Relaxed structures: V3Mn4Si

In V3Mn4Si, every Si atom was replaced by Ga or Ge. Each began in the structure of V3Mn4Si, and the atoms and the lattice relaxed within its symmetry.

V3Mn4Si (R-3m), spin-polarized, relaxed in r2SCAN (VASP) (doubtful):
{"group": "R-3m", "cell": {"a": 4.019, "c": 19.894}, "sites": [["Mn", "6c", 0, 0, 0.1236], ["Mn", "6c", 0, 0, 0.3742], ["Si", "3b", 0, 0, 0.5], ["V", "3a", 0, 0, 0], ["V", "6c", 0, 0, 0.2459]]}

V3Mn4Ga (R-3m), spin-polarized, relaxed in PBEsol (VASP):
{"group": "R-3m", "cell": {"a": 4.031, "c": 19.788}, "sites": [["Ga", "3b", 0, 0, 0.5], ["Mn", "6c", 0, 0, 0.1201], ["Mn", "6c", 0, 0, 0.372], ["V", "3a", 0, 0, 0], ["V", "6c", 0, 0, 0.2464]]}

V3Mn4Ge (R-3m), spin-polarized, relaxed in PBEsol (VASP):
{"group": "R-3m", "cell": {"a": 4.014, "c": 19.751}, "sites": [["Ge", "3b", 0, 0, 0.5], ["Mn", "6c", 0, 0, 0.1212], ["Mn", "6c", 0, 0, 0.3725], ["V", "3a", 0, 0, 0], ["V", "6c", 0, 0, 0.2475]]}

V3Mn4Ga (R-3m), held on the lattice of V3Mn4Si, spin-polarized, relaxed in r2SCAN (VASP) (doubtful):
{"group": "R-3m", "cell": {"a": 4.019, "c": 19.895}, "sites": [["Ga", "3b", 0, 0, 0.5], ["Mn", "6c", 0, 0, 0.1212], ["Mn", "6c", 0, 0, 0.373], ["V", "3a", 0, 0, 0], ["V", "6c", 0, 0, 0.246]]}

V3Mn4Ga (R-3m), held on the lattice of V3Mn4Si, spin-polarized, relaxed in PBEsol (VASP):
{"group": "R-3m", "cell": {"a": 3.982, "c": 19.617}, "sites": [["Ga", "3b", 0, 0, 0.5], ["Mn", "6c", 0, 0, 0.1202], ["Mn", "6c", 0, 0, 0.3721], ["V", "3a", 0, 0, 0], ["V", "6c", 0, 0, 0.2463]]}
